Trigonal Ni6N from first principles

Ni6N was derived from Mn6N (P-31m; itself a constructed crystal) by replacing Mn by Cr, then replacing Cr by Ni.

We optimised the atoms and lattice with plane-wave PBEsol in VASP, keeping the symmetry. We then ran the hybrid HSE06 (VASP) and r2SCAN (Quantum ESPRESSO) on the result. For comparison we relaxed it with the machine-learned potential MACE-MPA-0.

Computing times, on virtual CPUs of a shared Intel Xeon server
Method | k-points | One run
PBEsol (VASP) | 9×9×8 | not given
r2SCAN (Quantum ESPRESSO) | 9×9×8 | 6.7 min on 8 CPUs
TM (VASP) | 9×9×8 | not given
HSE06 (VASP) | 8×8×8 | not given
RPA@PBEsol (VASP) | n/a | not given
MACE-MPA-0 | n/a | under 1 s on 1 CPU
PBEsol+DMFT (w2dynamics) | 12×14×14 | not given
One run is the wall time to compute the 7-atom cell from scratch, at fixed geometry with those k-points, plus any analysis of its bands, orbitals and charges, which differs between methods. HSE06 (VASP) takes its exact exchange from every second k-point along each axis. The RPA's time for a cell covers about twenty starts of its program, on the primitive cell and several k-meshes, which count as one run. DMFT's k-points and times are for primitive cells, which can have fewer atoms, and one run covers its bands and all the iterations of its loop.

The properties listed below are for a state with no moment on Ni. HSE06 tends to make a metal's bands too wide and its moments too large, so a GGA is often nearer to measurement. The density of states is a broadened average over interpolated bands, and can be 20% or more from the value at the Fermi level itself.

data_Ni6N
_symmetry_space_group_name_H-M 'P-31m'
_symmetry_Int_Tables_number 162
_cell_length_a 4.371
_cell_length_b 4.371
_cell_length_c 4.183
_cell_angle_alpha 90
_cell_angle_beta 90
_cell_angle_gamma 120
loop_
_atom_site_label
_atom_site_fract_x
_atom_site_fract_y
_atom_site_fract_z
N1 0 0 0
Ni1 0 0.3395 0.2567

Property | Method and value
Formation energy (eV/atom) | PBEsol gives −0.015, MACE-MPA-0 gives 0.026
Volume per atom (Å³) | PBEsol gives 9.89, MACE-MPA-0 gives 10.14
Bulk modulus (GPa) | MACE-MPA-0 gives 211
Density of states at E_F (states/eV per atom) | PBEsol gives 1.10, HSE06 gives 0.40, r2SCAN gives 0.92

It has no band gap in PBEsol, and the states at the Fermi level are mainly Ni d. It has none in HSE06 either. Dynamical mean-field theory (PBEsol+DMFT in w2dynamics; U = 8.9 eV and J = 0.93 eV on Ni d; a static U of 6 eV on N p) describes the paramagnet at 600 K. Such results depend on U and J, and some true Mott insulators stay metals. The paramagnet is a Fermi liquid. It has a mass enhancement of 1.8 and no large unscreened d moment.

At 0 K, MACE-MPA-0 finds no imaginary vibration in a supercell of 56 atoms. The RPA's numerical error is about 5 meV per atom in a crystal with a clear gap and 15 in one without (40 in a magnetic metal), or at times three times that, so it doesn't resolve smaller differences. Its formation energies count from magnetic elements whose own energies can be 0.1 to 0.2 eV per atom off. In RPA@PBEsol (VASP), at the PBEsol geometry and so with some strain energy, this crystal's formation energy from the elements is 0.082 eV/atom.